Relaxed surfaces of Ta3Hf3C4Sn2 (P-3m1)

Miller indices refer to the conventional cell with roughly a = 3.2 Å, c = 19.0 Å. A slab's termination, or an adsorbate's site, needn't be the most stable one. Unless it was free, the lattice is the bulk crystal's, which may come from another functional.

A (0001) slab (4 C, 3 Hf, 2 Sn and 3 Ta atoms), relaxed in r2SCAN with the first 5 atoms held:
12
Lattice="3.2457 0 0 -1.6229 2.8109 0 0 0 32.0074" pbc="T T F"
Hf 0 1.874 12.47
Sn 0 0 14.886
Ta 0 1.874 17.176
C 1.623 0.937 18.309
Hf 0 0 19.697
Hf 1.623 0.937 7.528
C 0 1.874 8.705
Ta 0 0 10.004
C 1.623 0.937 11.282
C 0 1.874 21.104
Ta 1.623 0.937 22.205
Sn 0 0 24.701

A (01-12) slab (16 C, 12 Hf, 8 Sn and 12 Ta atoms), relaxed in r2SCAN:
48
Lattice="3.2457 0 0 0 20.2205 0 0 0 28.082" pbc="T T F"
Hf 1.623 2.854 7.618
Sn 1.623 5.651 8.202
C 0 1.968 8.727
Ta 0 7.934 9.357
C 1.623 9.296 9.546
Ta 1.623 1.167 10.084
Hf 0 10.831 10.155
Hf 0 3.73 10.259
C 1.623 12.491 10.526
Sn 1.623 16.266 10.957
Ta 0 13.748 11.122
C 0 20.21 11.063
C 1.623 2.731 11.491
Sn 0 6.28 11.565
Ta 1.623 8.712 11.789
Hf 1.623 19.213 12.131
C 0 10.102 12.274
Ta 0 1.682 12.696
Hf 1.623 11.639 12.772
Hf 1.623 4.266 13.088
C 0 13.24 13.169
Ta 1.623 14.65 13.714
Sn 0 17.059 13.722
C 1.623 0.566 13.794
C 0 3.342 14.288
Sn 1.623 7.068 14.36
Ta 0 9.478 14.368
C 1.623 10.888 14.913
Hf 0 19.862 14.994
Hf 0 12.489 15.311
Ta 1.623 2.226 15.386
C 1.623 14.026 15.808
Hf 0 4.915 15.951
Ta 0 15.416 16.293
Sn 1.623 17.847 16.517
C 0 1.177 16.591
C 1.623 3.917 17.019
Ta 1.623 10.38 16.96
Sn 0 7.862 17.125
C 0 11.637 17.556
Hf 1.623 0.177 17.823
Hf 1.623 13.297 17.927
Ta 0 2.74 17.998
C 0 14.832 18.536
Ta 1.623 16.194 18.725
C 1.623 1.939 19.355
Sn 0 18.477 19.88
Hf 0 1.054 20.464

A (10-12) slab (16 C, 12 Hf, 8 Sn and 12 Ta atoms), relaxed in r2SCAN:
48
Lattice="3.2457 0 0 0 20.2205 0 0 0 28.102" pbc="T T F"
Ta 1.623 6.462 7.93
Sn 1.623 3.724 7.989
C 0 7.543 8.703
Hf 0 1.289 9.069
C 1.623 20.094 9.479
Hf 1.623 8.454 10.107
Ta 0 5.777 10.233
Ta 0 18.751 10.235
C 1.623 17.202 10.512
Sn 1.623 13.163 11.046
Hf 0 15.83 11.042
Sn 0 3.179 11.275
C 0 9.607 11.285
C 1.623 6.677 11.468
Hf 1.623 0.642 11.721
C 0 19.398 12.248
Ta 1.623 10.399 12.398
Hf 0 7.724 12.734
Ta 1.623 17.903 12.77
Ta 1.623 5.073 12.9
C 0 16.391 13.19
Hf 1.623 14.968 13.722
Sn 0 12.398 13.886
C 1.623 8.869 13.96
C 0 5.881 14.142
Sn 1.623 2.353 14.216
Hf 0 20.003 14.38
C 1.623 18.58 14.912
Ta 0 9.677 15.202
Ta 0 17.068 15.332
Hf 1.623 7.026 15.368
Ta 0 4.351 15.704
C 1.623 15.573 15.854
Hf 0 14.108 16.381
C 0 8.073 16.634
C 1.623 5.143 16.817
Sn 1.623 11.572 16.827
Sn 0 1.588 17.056
Hf 1.623 19.141 17.06
C 0 17.769 17.59
Ta 1.623 8.973 17.869
Ta 1.623 16.22 17.867
Hf 0 6.296 17.995
C 0 14.876 18.623
Hf 1.623 13.461 19.033
C 1.623 7.207 19.399
Sn 0 11.026 20.113
Ta 0 8.288 20.172

A (10-10) slab (16 C, 12 Hf, 8 Sn and 12 Ta atoms), relaxed in r2SCAN with the first 24 atoms held:
48
Lattice="3.2457 0 0 0 19.4233 0 0 0 29.0544" pbc="T T F"
C 1.623 1.285 12.185
C 1.623 8.323 12.185
Ta 1.623 12.233 12.185
Hf 1.623 16.938 12.185
Ta 0 0 13.122
Sn 0 4.901 13.122
Hf 0 9.712 13.122
Sn 0 14.522 13.122
Hf 1.623 2.485 14.059
Ta 1.623 7.191 14.059
C 1.623 11.1 14.059
C 1.623 18.139 14.059
C 0 1.285 14.996
C 0 8.323 14.996
Ta 0 12.233 14.996
Hf 0 16.938 14.996
Ta 1.623 0 15.933
Sn 1.623 4.901 15.933
Hf 1.623 9.712 15.933
Sn 1.623 14.522 15.933
Hf 0 2.485 16.87
Ta 0 7.191 16.87
C 0 11.1 16.87
C 0 18.139 16.87
Sn 0 4.931 7.43
Hf 1.623 2.447 8.565
Ta 1.623 7.163 8.748
C 0 8.416 9.336
C 0 1.167 9.352
Sn 1.623 4.851 10.267
Hf 1.623 9.705 10.397
Ta 1.623 0.067 10.465
C 0 11.191 11.247
C 0 18.091 11.228
Hf 0 2.532 11.272
Ta 0 7.171 11.288
C 1.623 1.333 17.827
C 1.623 8.233 17.807
Ta 1.623 12.252 17.766
Hf 1.623 16.891 17.783
Ta 0 19.356 18.59
Hf 0 9.719 18.657
Sn 0 14.573 18.788
C 1.623 11.007 19.718
C 1.623 18.257 19.702
Ta 0 12.261 20.307
Hf 0 16.976 20.489
Sn 1.623 14.492 21.625

A (1 0 -1 13) slab (32 C, 24 Hf, 16 Sn and 24 Ta atoms), relaxed in r2SCAN with the first 57 atoms held:
96
Lattice="3.2457 0 0 1.6229 41.3828 0 0 0 30.0923" pbc="T T F"
C 3.246 27.921 11.783
C 3.246 6.864 12.094
Ta 3.246 9.051 12.215
Hf 1.623 18.706 12.412
Ta 3.246 24.009 12.408
Hf 1.623 29.312 12.403
Ta 3.246 38.966 12.6
C 3.246 41.153 12.721
Sn 1.623 33.755 12.777
C 3.246 20.096 13.032
Hf 1.623 2.076 13.067
C 1.623 25.439 13.102
C 1.623 4.382 13.413
Sn 3.246 11.78 13.357
Ta 1.623 6.569 13.534
Hf 3.246 16.223 13.731
Ta 1.623 21.527 13.727
Hf 3.246 26.83 13.722
Ta 1.623 36.484 13.92
C 1.623 38.671 14.04
Sn 3.246 31.273 14.097
C 1.623 17.614 14.352
C 3.246 22.957 14.421
Hf 1.623 40.977 14.387
C 3.246 1.9 14.733
Sn 1.623 9.298 14.676
Ta 3.246 4.087 14.853
Ta 3.246 19.045 15.046
Hf 1.623 24.348 15.042
Hf 1.623 13.741 15.051
Ta 3.246 34.002 15.239
Sn 1.623 28.791 15.416
C 3.246 36.189 15.36
C 3.246 15.132 15.671
C 1.623 20.475 15.741
Hf 3.246 38.495 15.706
Sn 3.246 6.816 15.996
C 3.246 40.801 16.052
Ta 1.623 1.605 16.173
Hf 3.246 11.259 16.37
Ta 1.623 16.563 16.365
Hf 3.246 21.866 16.361
Ta 1.623 31.52 16.558
Sn 3.246 26.309 16.735
C 1.623 33.707 16.679
C 1.623 12.65 16.99
Hf 1.623 36.013 17.025
C 3.246 17.993 17.06
Sn 1.623 4.334 17.315
C 1.623 38.319 17.371
Ta 1.623 40.506 17.492
Hf 1.623 8.777 17.689
Ta 3.246 14.081 17.685
Hf 1.623 19.384 17.68
Ta 3.246 29.038 17.877
C 3.246 31.225 17.998
C 3.246 10.168 18.309
Sn 3.246 2.503 7.398
Sn 3.246 41.2 8.615
Ta 3.246 4.953 8.82
Hf 1.623 23.764 9.823
Ta 1.623 2.502 10.021
Sn 1.623 38.635 9.967
C 1.623 4.704 10.132
C 3.246 25.133 10.371
Hf 1.623 7.042 10.499
C 1.623 9.129 11.027
Hf 3.246 21.214 11.097
Ta 1.623 26.467 11.245
Ta 3.246 0.048 11.291
Sn 3.246 36.16 11.255
C 3.246 2.218 11.417
C 1.623 22.588 11.693
Hf 3.246 4.536 11.793
Hf 3.246 33.55 18.302
C 1.623 15.517 18.403
C 3.246 35.865 18.673
Sn 3.246 1.916 18.817
Ta 3.246 38.039 18.8
Hf 3.246 6.446 18.965
Ta 1.623 11.605 18.972
Hf 3.246 16.9 18.992
C 1.623 28.962 19.067
Hf 1.623 31.045 19.597
C 3.246 13.027 19.704
C 1.623 7.696 19.775
C 1.623 33.385 19.961
Ta 1.623 35.584 20.072
Sn 3.246 40.818 20.136
Ta 3.246 9.178 20.191
Hf 1.623 14.397 20.318
C 1.623 10.522 21.045
Ta 3.246 33.131 21.276
Sn 1.623 38.263 21.478
Hf 3.246 11.88 21.588
Sn 3.246 35.579 22.697

A (20-23) slab (32 C, 24 Hf, 16 Sn and 24 Ta atoms), relaxed in r2SCAN with the first 51 atoms held:
96
Lattice="3.2457 0 0 1.6229 39.7513 0 0 0 29.3742" pbc="T T F"
Hf 3.246 16.155 11.885
Hf 1.623 21.211 12.023
Ta 1.623 38.559 11.954
Sn 1.623 13.596 12.288
Ta 1.623 31.134 12.26
C 3.246 10.052 12.478
Hf 3.246 28.472 12.641
C 3.246 37.105 12.597
C 3.246 19.839 12.684
C 1.623 7.14 12.804
Sn 3.246 3.597 12.994
Ta 1.623 25.81 13.022
Ta 1.623 18.385 13.328
Hf 1.623 35.733 13.258
Hf 1.623 1.037 13.397
Ta 1.623 10.96 13.633
Sn 3.246 33.173 13.661
C 1.623 29.63 13.851
Hf 3.246 8.298 14.014
C 3.246 16.931 13.971
C 1.623 39.417 14.058
C 3.246 26.718 14.178
Ta 1.623 5.636 14.395
Sn 1.623 23.174 14.367
Hf 1.623 15.559 14.632
Ta 3.246 37.962 14.701
Hf 3.246 20.615 14.77
Sn 3.246 12.999 15.035
Ta 3.246 30.538 15.007
C 1.623 9.456 15.224
C 1.623 36.508 15.344
C 1.623 19.243 15.431
Hf 1.623 27.876 15.388
C 3.246 6.544 15.551
Sn 1.623 3.001 15.741
Ta 3.246 25.213 15.769
Hf 3.246 35.136 16.005
Hf 3.246 0.441 16.144
Ta 3.246 17.789 16.074
Ta 3.246 10.364 16.38
Sn 1.623 32.577 16.408
C 3.246 29.033 16.598
C 1.623 16.334 16.718
Hf 1.623 7.702 16.761
C 3.246 38.82 16.805
C 1.623 26.121 16.925
Ta 3.246 5.039 17.142
Sn 3.246 22.578 17.114
Hf 3.246 14.963 17.379
Ta 1.623 37.366 17.448
Hf 1.623 20.018 17.517
Sn 3.245 4.841 7.423
Hf 1.623 2.19 8.012
Ta 1.623 26.894 7.987
Sn 1.622 24.146 8.222
C 3.245 0.779 8.51
C 3.246 28.034 8.693
Ta 1.623 6.72 9.193
Hf 3.245 21.688 9.381
Ta 3.246 39.218 9.357
C 1.623 37.698 9.795
C 1.622 20.278 9.867
C 3.245 7.811 10.029
Hf 1.623 29.053 10.026
Sn 1.623 4.147 10.195
Ta 3.246 26.353 10.317
Hf 3.246 36.373 10.473
Hf 3.246 1.67 10.689
Ta 3.245 18.99 10.736
Sn 1.623 33.759 10.722
C 1.623 17.465 11.187
C 3.246 30.281 11.159
C 1.623 0.245 11.315
Hf 1.623 8.857 11.351
Sn 3.246 23.78 11.451
C 1.623 27.337 11.476
Ta 3.246 6.194 11.683
Ta 1.623 30.039 17.722
C 3.246 8.832 17.924
Sn 1.623 12.394 17.959
Hf 3.246 27.315 18.021
C 3.246 18.708 18.215
C 3.246 36.053 18.223
C 1.622 5.859 18.261
Hf 1.623 34.597 18.613
Ta 1.623 17.184 18.665
Ta 1.622 9.817 19.082
Hf 3.245 7.125 19.384
C 1.623 28.354 19.352
C 3.246 15.897 19.536
Sn 3.245 32.185 19.743
Hf 1.624 14.489 20.022
Ta 3.246 29.472 20.073
C 1.622 8.141 20.707
Sn 3.247 12.032 21.181
Ta 3.245 9.285 21.417

A (10-11) slab (16 C, 12 Hf, 8 Sn and 12 Ta atoms), relaxed in r2SCAN with the first 24 atoms held:
48
Lattice="3.2457 0 0 1.6229 19.6256 0 0 0 29.0322" pbc="T T F"
C 3.246 10.449 12.097
Ta 1.623 18.82 12.362
C 1.623 7.567 12.627
Sn 3.246 4.045 13.064
C 3.246 17.415 13.105
Ta 1.623 11.435 13.187
Hf 1.623 1.52 13.645
Hf 3.246 8.806 13.753
Hf 1.623 16.093 13.861
Ta 1.623 6.177 14.319
C 3.246 0.198 14.4
Sn 3.246 13.567 14.442
C 1.623 10.046 14.879
Ta 3.246 18.418 15.144
C 3.246 7.164 15.409
Sn 1.623 3.643 15.846
C 1.623 17.012 15.887
Ta 3.246 11.033 15.968
Hf 3.246 1.117 16.427
Hf 1.623 8.404 16.535
Hf 3.246 15.69 16.642
Ta 3.246 5.775 17.101
Sn 1.623 13.165 17.224
C 3.246 19.421 17.182
Sn 3.246 4.894 7.422
Hf 1.624 2.289 8.194
C 3.246 0.917 8.789
Ta 1.622 6.894 9.055
Ta 3.246 19.293 9.726
C 3.246 8.042 9.812
Sn 1.623 4.397 10.233
C 1.623 17.807 10.27
Hf 3.247 1.96 10.9
Hf 3.246 16.534 11.041
Hf 1.623 9.178 11.057
Sn 1.623 13.937 11.475
C 1.623 0.582 11.623
Ta 3.246 6.544 11.575
C 3.246 9.62 17.611
Ta 1.623 17.975 17.77
C 1.623 6.673 18.158
Ta 1.623 10.707 18.685
C 3.245 16.745 18.726
Hf 3.246 8.021 19.181
Hf 1.622 15.352 19.268
C 1.622 9.131 20.423
Sn 3.246 13.008 20.558
Ta 3.245 10.312 21.057

A (01-11) slab (16 C, 12 Hf, 8 Sn and 12 Ta atoms), relaxed in r2SCAN with the first 24 atoms held:
48
Lattice="3.2457 0 0 -1.6229 19.6256 0 0 0 29.04" pbc="T T F"
Sn 0 5.656 11.79
C 1.623 11.925 11.83
Hf 0 17.837 11.921
Ta 1.623 8.056 12.39
Ta 0 0.805 12.492
Ta 0 13.18 12.595
Hf 1.623 3.399 13.064
C 0 9.311 13.155
Sn 1.623 15.58 13.194
C 0 19.294 13.604
Hf 1.623 10.819 13.883
C 0 2.345 14.163
Sn 1.623 6.058 14.572
C 0 12.327 14.612
Hf 1.623 18.24 14.703
Ta 0 8.459 15.172
Ta 1.623 1.208 15.274
Ta 1.623 13.583 15.377
Hf 0 3.801 15.846
C 1.623 9.714 15.937
Sn 0 15.983 15.976
C 0 0.071 16.386
Hf 0 11.222 16.665
C 1.623 2.748 16.945
Hf 1.622 2.558 7.71
Sn 1.623 5.373 8.528
C 0 1.45 8.638
Ta 1.623 0.502 9.898
Ta 0 7.664 9.899
Hf -0.001 3.111 10.295
C 1.623 8.98 10.281
C 1.623 18.847 10.816
Hf 0 10.41 11.179
C 1.623 1.95 11.408
C 1.623 12.676 17.386
Hf 0.001 18.582 17.463
Sn 0 6.423 17.553
Ta 0 1.515 17.908
Ta 1.623 8.903 17.903
Ta -0.001 13.972 18.105
C 0 10.04 18.716
Sn 1.623 16.427 18.782
C 1.623 0.574 19.17
Hf 1.622 11.616 19.368
Hf 1.622 19.049 20.13
C -0.001 13.04 20.224
Ta 1.622 14.367 20.618
Sn -0.001 16.762 21.605

A (1 0 -1 12) slab (32 C, 24 Hf, 16 Sn and 24 Ta atoms), relaxed in r2SCAN with the first 56 atoms held:
96
Lattice="3.2457 0 0 0 38.9231 0 0 0 30.3512" pbc="T T F"
C 0 7.163 11.937
Hf 1.623 19.008 11.853
Ta 0 9.352 11.983
C 1.623 25.761 12.315
C 0 20.419 12.426
C 1.623 0.094 12.804
Ta 1.623 36.828 12.757
Hf 0 27.172 12.887
Sn 0 12.119 13.033
Hf 1.623 2.41 13.072
Ta 1.623 21.872 13.072
Sn 0 31.625 13.111
C 1.623 4.727 13.339
Hf 0 16.572 13.256
Ta 1.623 6.916 13.386
C 0 23.325 13.717
C 1.623 17.983 13.829
Ta 0 34.392 14.16
C 0 36.581 14.206
Hf 1.623 24.736 14.29
Sn 1.623 9.683 14.435
Ta 0 19.436 14.474
Sn 1.623 29.189 14.513
Hf 0 38.898 14.474
C 0 2.291 14.742
Hf 1.623 14.136 14.659
Ta 0 4.48 14.789
C 1.623 20.889 15.12
C 0 15.547 15.231
Ta 1.623 31.956 15.563
C 1.623 34.145 15.609
Hf 0 22.3 15.693
Sn 0 7.247 15.838
Ta 1.623 17 15.877
Sn 0 26.753 15.916
Hf 1.623 36.462 15.877
Hf 0 11.7 16.061
C 1.623 38.778 16.145
Ta 1.623 2.044 16.191
C 0 18.453 16.523
C 1.623 13.111 16.634
Ta 0 29.52 16.965
C 0 31.709 17.012
Hf 1.623 19.864 17.095
Sn 1.623 4.811 17.241
Ta 0 14.564 17.28
Sn 1.623 24.318 17.319
Hf 0 34.026 17.28
Hf 1.623 9.264 17.464
C 0 36.343 17.547
Ta 0 38.532 17.594
C 1.623 16.017 17.925
C 0 10.675 18.037
Ta 1.623 27.084 18.368
C 1.623 29.273 18.414
Hf 0 17.428 18.498
Sn 0 2.642 7.391
Sn 1.623 0 8.703
Ta 0 5.139 8.73
Ta 1.623 2.733 10.015
C 1.623 4.936 10.051
Sn 0 36.4 10.134
Hf 1.623 7.285 10.339
Hf 0 21.529 10.508
C 1.623 9.387 10.792
C 1.623 22.92 11.001
Ta 0 0.324 11.366
C 0 2.495 11.418
Sn 1.623 33.974 11.513
Hf 0 4.827 11.717
Ta 0 24.287 11.826
Hf 1.623 31.609 18.638
Ta 1.623 12.116 18.688
Sn 0 2.246 18.85
Hf 0 6.826 18.798
C 1.623 33.934 18.934
Ta 1.623 36.119 19
C 0 13.584 19.349
C 1.623 8.254 19.427
C 0 27.047 19.559
Hf 1.623 14.985 19.892
Ta 0 9.707 20.038
Hf 0 29.146 20.018
Hf 1.623 4.549 20.188
C 0 31.499 20.303
Ta 0 33.703 20.343
Sn 1.623 38.843 20.282
C 1.623 11.144 20.738
C 0 5.83 20.938
Ta 1.623 7.318 21.314
Hf 0 12.536 21.311
Ta 1.623 31.285 21.623
Sn 0 36.378 21.697
C 0 8.68 22.141
Hf 1.623 10.053 22.651
Sn 1.623 33.759 22.98

A (0 1 -1 13) slab (32 C, 24 Hf, 16 Sn and 24 Ta atoms), relaxed in r2SCAN with the first 55 atoms held:
96
Lattice="3.2457 0 0 -1.6229 41.3828 0 0 0 30.0923" pbc="T T F"
Hf 1.623 30.966 11.972
C 1.623 28.748 12.153
C 0 8.519 12.281
Ta 1.623 26.491 12.408
C 1.623 3.079 12.534
C 1.623 24.233 12.662
Sn 0 16.744 12.777
Hf 1.623 22.015 12.843
Ta 0 12.36 13.04
Ta 0 1.72 13.094
Hf 1.623 7.04 13.067
Hf 0 33.448 13.292
Sn 1.623 38.719 13.357
C 0 31.23 13.472
C 1.623 11.001 13.6
Ta 0 28.973 13.727
C 0 5.561 13.853
C 0 26.715 13.982
Sn 1.623 19.226 14.097
Hf 0 24.497 14.162
Ta 1.623 4.202 14.414
Hf 0 9.522 14.387
Ta 1.623 14.842 14.359
Hf 1.623 35.93 14.611
Sn 0 41.201 14.676
C 1.623 33.712 14.791
C 0 13.483 14.92
Ta 1.623 31.455 15.046
C 1.623 8.043 15.173
C 1.623 29.197 15.301
Sn 0 21.708 15.416
Hf 1.623 26.979 15.481
Ta 0 6.684 15.733
Hf 1.623 12.004 15.706
Ta 0 17.324 15.679
Hf 0 38.412 15.93
Sn 0 2.3 15.996
C 0 36.194 16.111
C 1.623 15.965 16.239
Ta 0 33.937 16.365
C 0 10.525 16.492
C 0 31.679 16.62
Sn 1.623 24.19 16.735
Hf 0 29.461 16.801
Hf 0 14.486 17.025
Ta 1.623 19.806 16.998
Ta 1.623 9.166 17.052
Hf 1.623 40.894 17.25
Sn 1.623 4.782 17.315
C 1.623 38.676 17.43
C 0 18.447 17.558
Ta 1.623 36.419 17.685
C 1.623 13.007 17.811
C 1.623 34.161 17.94
Hf 1.623 31.943 18.12
Sn 0 6.709 7.399
Sn 1.623 9.287 8.567
Ta 1.623 4.921 9.217
Hf 1.623 25.976 9.456
C 0 3.596 9.626
Sn 0 11.808 9.983
Ta 0 7.414 10.437
Hf 1.623 2.136 10.485
Hf 0 28.486 10.661
C 0 26.288 10.866
C 1.623 6.045 10.997
C 0 0.58 11.079
Sn 1.623 14.364 11.235
Ta 0 23.993 11.199
C 0 22.04 11.512
Ta 1.623 9.874 11.743
Hf 0 4.565 11.813
Ta 0 40.887 11.932
Ta 0 22.042 18.183
Ta 0 11.653 18.348
Hf 1.623 16.966 18.278
C 0 41.197 18.73
Hf 1.623 2.161 18.862
Sn 0 7.227 18.858
C 1.623 20.952 19.015
Ta 0 38.875 18.993
C 0 15.486 19.091
C 0 36.623 19.273
Hf 0 34.412 19.424
Hf 0 19.4 19.611
Ta 1.623 14.122 19.652
C 0 1.959 20.136
Sn 1.623 9.743 20.131
Ta 1.623 41.352 20.223
C 1.623 17.94 20.463
C 1.623 39.076 20.535
Hf 1.623 36.9 20.761
Ta 0 16.614 20.871
Sn 0 12.259 21.522
Hf 0 39.391 21.961
Sn 1.623 14.835 22.694

A (20-21) slab (32 C, 24 Hf, 16 Sn and 24 Ta atoms), relaxed in r2SCAN with the first 56 atoms held:
96
Lattice="3.2457 0 0 1.6229 38.9482 0 0 0 30.0141" pbc="T T F"
Sn 1.623 24.058 11.705
C 1.623 0.943 11.912
Hf 1.623 28.856 12.053
C 3.246 17.821 12.193
C 1.623 7.964 12.42
Sn 1.623 33.654 12.4
Hf 3.246 21.581 12.465
Ta 1.623 11.863 12.702
Ta 3.246 26.274 12.805
Ta 1.623 38.542 12.753
Hf 1.623 16.556 13.041
Sn 3.246 4.482 13.107
C 3.246 30.173 13.087
C 1.623 20.316 13.313
Hf 3.246 9.281 13.454
C 3.246 37.193 13.595
Sn 3.246 14.079 13.801
C 1.623 27.336 13.821
Hf 1.623 2.005 13.867
Ta 1.623 31.235 14.103
Ta 1.623 6.699 14.207
Ta 3.246 18.967 14.155
Hf 1.623 35.929 14.443
C 1.623 10.598 14.489
Sn 3.246 23.855 14.509
C 3.246 0.74 14.715
Hf 3.246 28.653 14.856
C 1.623 17.618 14.997
C 3.246 7.761 15.223
Sn 3.246 33.451 15.203
Hf 1.623 21.378 15.269
Ta 3.246 11.66 15.505
Ta 1.623 26.071 15.609
Ta 3.246 38.34 15.557
Hf 3.246 16.353 15.845
Sn 1.623 4.28 15.911
C 1.623 29.97 15.891
C 3.246 20.113 16.117
Hf 1.623 9.078 16.258
C 1.623 36.991 16.399
Sn 1.623 13.876 16.605
C 3.246 27.133 16.625
Hf 3.246 1.802 16.671
Ta 3.246 31.032 16.907
Ta 3.246 6.496 17.01
Ta 1.623 18.764 16.959
Hf 3.246 35.726 17.247
C 3.246 10.395 17.293
Sn 1.623 23.652 17.312
C 1.623 0.538 17.519
Hf 1.623 28.45 17.66
C 3.246 17.415 17.801
C 1.623 7.558 18.027
Sn 1.623 33.249 18.007
Hf 3.246 21.175 18.073
Ta 1.623 11.457 18.309
Sn 3.246 4.941 7.424
Hf 1.623 2.389 8.375
Sn 3.246 24.287 8.835
Ta 1.622 7.06 8.907
C 3.246 1.061 9.068
C 3.245 8.266 9.586
Hf 1.623 21.759 9.791
Ta 3.246 38.831 10.092
Sn 1.623 4.645 10.257
Ta 1.623 26.416 10.264
C 3.246 20.403 10.457
Hf 1.623 9.473 10.737
C 1.623 37.379 10.739
C 3.246 27.635 10.925
Hf 3.245 2.258 11.094
Ta 3.246 6.88 11.442
Ta 1.623 19.231 11.499
Hf 3.246 36.173 11.606
C 3.246 10.892 11.691
Ta 1.623 38.084 18.209
Ta 3.246 25.912 18.352
Hf 1.623 16.105 18.622
C 3.246 29.744 18.645
C 1.623 19.957 18.945
Hf 3.246 8.898 18.984
C 3.246 36.927 19.25
C 1.623 26.856 19.376
Sn 3.246 13.716 19.458
Ta 3.246 18.505 19.605
Ta 1.623 30.901 19.642
Hf 1.623 35.576 19.891
C 1.623 10.102 20.161
Hf 3.246 28.259 20.322
C 1.623 17.328 20.635
Ta 3.246 11.309 20.833
Hf 3.246 15.994 21.329
Sn 3.246 33.328 21.342
C 1.623 29.45 21.484
Ta 3.246 30.674 22.035
Sn 1.623 13.443 22.295

A (10-16) slab (20 C, 15 Hf, 10 Sn and 15 Ta atoms), relaxed in r2SCAN:
60
Lattice="3.2457 0 0 0 25.7235 0 0 0 25.553" pbc="T T F"
Sn 0 3.875 7.228
Ta 0 6.64 7.789
C 1.623 11.272 8.16
Hf 0 19.069 8.374
C 1.623 20.519 8.446
Hf 1.623 9.163 8.577
C 1.623 23.594 8.684
Ta 0 22.072 8.816
Hf 0 25.045 8.943
C 1.623 6.882 9.111
Sn 0 14.794 9.202
Sn 1.623 1.942 9.262
Ta 0 11.694 9.253
Ta 1.623 4.798 9.751
C 0 9.635 10.132
Hf 1.623 17.136 10.379
C 0 18.655 10.523
Hf 0 7.341 10.731
Ta 1.623 20.223 10.766
C 0 21.795 10.915
Hf 1.623 23.343 11.045
C 0 5.044 11.169
Sn 1.623 12.882 11.501
Ta 1.623 9.85 11.6
Sn 0 0.078 11.76
Ta 0 2.954 11.768
C 1.623 7.791 12.327
Hf 0 15.252 12.461
C 1.623 16.78 12.553
Hf 1.623 5.49 12.776
Ta 0 18.352 12.776
C 1.623 19.924 13
Hf 0 21.452 13.092
C 1.623 3.189 13.226
Ta 0 8.027 13.785
Sn 0 10.902 13.793
Ta 1.623 1.13 13.953
Sn 1.623 23.822 14.052
C 0 5.937 14.384
Hf 1.623 13.361 14.508
C 0 14.909 14.638
Hf 0 3.639 14.822
Ta 1.623 16.481 14.787
C 0 18.049 15.03
Hf 1.623 19.568 15.174
C 0 1.346 15.421
Ta 1.623 6.183 15.802
Sn 1.623 9.039 16.291
Ta 0 25.01 16.3
C 1.623 4.098 16.442
Sn 0 21.91 16.351
Hf 0 11.659 16.61
Ta 0 14.632 16.737
C 1.623 13.11 16.869
Hf 1.623 1.818 16.976
C 1.623 16.185 17.107
Hf 0 17.635 17.179
C 1.623 25.432 17.393
Ta 0 4.341 17.764
Sn 0 7.105 18.325
